Relaxed structures: Sr0.5Pb0.5HfO3/BaSnO3 on PrScO3(001)

Each layer is strained to the substrate's lattice, and an alloy is one ordered cell. In a superlattice, the layers' middles were held while the interfaces relaxed.

Bulk Sr0.5Pb0.5HfO3, strained in its (001) plane, started from a⁻a⁻c⁻ tilts (Sr0.5Pb0.5HfO3), relaxed in r2SCAN:
{"group": "P2/c", "cell": {"a": 5.708, "b": 5.708, "c": 8.343, "beta": 90.27}, "sites": [["Hf", "2a", 0, 0, 0], ["Hf", "2b", 0.5, 0.5, 0], ["O", "2e", 0, 0.0335, 0.75], ["O", "2f", 0.5, 0.4621, 0.75], ["O", "4g", 0.1958, 0.3045, 0.0135], ["O", "4g", 0.2992, 0.2009, 0.4845], ["Pb", "2f", 0.5, 0.0125, 0.75], ["Sr", "2e", 0, 0.4959, 0.75]]}

A superlattice of the two layers (11 Ba, 13 Hf, 72 O, 6 Pb, 11 Sn and 7 Sr atoms), relaxed in r2SCAN:
120
Lattice="5.708 0 0 0 5.708 0 0 -0.0013 50.0786" pbc="T T T"
O 4.471 1.602 0.031
O 4.087 4.483 0.077
O 0.05 0.019 2.108
Ba 2.853 0.007 2.131
O 2.808 2.835 2.111
Ba 5.7 2.866 2.129
Sn 0.001 0.006 4.206
O 4.215 1.366 4.196
O 1.355 1.5 4.237
Sn 2.848 2.856 4.206
O 4.342 4.222 4.18
O 1.491 4.351 4.221
Ba 2.852 0.003 6.304
O 2.865 2.86 6.304
Ba 5.706 2.857 6.304
O 5.696 5.705 6.305
Sn 0 0 8.4
O 4.205 1.35 8.401
O 1.351 1.503 8.399
Sn 2.854 2.854 8.4
O 4.357 4.204 8.401
O 1.503 4.357 8.399
O 0.001 -0.001 10.5
Ba 2.854 -0.001 10.5
Ba 0 2.853 10.5
O 2.853 2.853 10.5
Sn 0 -0.001 12.6
O 1.503 1.35 12.601
O 4.357 1.503 12.599
Sn 2.854 2.853 12.6
O 1.351 4.204 12.601
O 4.205 4.357 12.599
Ba 2.854 -0.001 14.7
O 5.707 -0.001 14.7
Ba 0 2.853 14.7
O 2.855 2.853 14.7
Sn 0.003 0 16.798
O 4.199 1.344 16.808
O 1.341 1.513 16.788
Sn 2.852 2.853 16.798
O 4.365 4.197 16.811
O 1.513 4.366 16.786
Ba 2.856 0.001 18.9
O 2.824 2.849 18.898
Ba 0 2.858 18.88
O 0.032 5.705 18.899
O 4.428 1.566 20.936
Sn 2.862 2.849 20.998
O 1.3 4.147 21.027
O 4.116 4.443 20.997
Sn 5.706 5.705 21
O 1.593 1.258 21.092
Sr 2.882 0.007 23.038
Ba 0.007 2.856 23.045
O 2.944 2.825 23.072
O 5.587 5.694 23.074
O 1.73 4.555 25.004
O 1.174 1.672 25.082
O 4.009 1.127 25.243
Hf 2.857 2.827 25.168
Hf 0.031 5.683 25.176
O 4.536 4.018 25.35
O 0.267 0.054 27.248
Pb 0.069 2.733 27.232
O 2.573 2.886 27.245
Sr 2.88 5.582 27.23
O 3.998 1.14 29.137
O 4.515 4.041 29.073
Hf 2.87 2.852 29.329
Hf 5.7 5.697 29.332
O 1.698 4.544 29.504
O 1.194 1.656 29.584
Sr 2.829 0.123 31.398
O 3.181 2.821 31.401
Pb 0 2.938 31.388
O 5.391 5.627 31.403
O 1.207 1.647 33.177
O 1.691 4.542 33.278
Hf 0 -0.001 33.477
Hf 2.854 2.853 33.477
O 4.017 1.164 33.676
O 4.501 4.059 33.776
O 0.329 0.087 35.552
Pb 0.004 2.758 35.552
O 2.517 2.875 35.552
Sr 2.879 5.577 35.552
O 4.501 4.059 37.327
O 4.017 1.164 37.428
Hf 0 -0.001 37.627
Hf 2.854 2.853 37.627
O 1.691 4.542 37.826
O 1.207 1.647 37.927
Sr 2.829 0.129 39.702
O 3.191 2.831 39.702
Pb 5.704 2.948 39.702
O 5.379 5.619 39.702
O 1.204 1.648 41.485
O 1.69 4.541 41.596
Hf 2.862 2.851 41.771
Hf 5.702 5.704 41.77
O 4.009 1.155 41.957
O 4.499 4.059 42.066
Sr 2.883 5.578 43.85
O 0.288 0.1 43.853
Pb 0.036 2.74 43.868
O 2.549 2.848 43.851
O 4.545 4.009 45.709
O 3.986 1.117 45.818
Hf 2.843 2.831 45.923
Hf 0.023 5.693 45.925
O 1.745 4.58 46.048
O 1.147 1.7 46.149
Sr 2.875 0.003 48.018
O 3.064 2.898 47.998
Pb 5.635 2.918 48.024
O 5.523 5.587 47.999
O 1.618 1.217 49.953
O 1.245 4.11 50.021
Sn 5.701 0 50.066
Hf 2.856 2.855 50.068
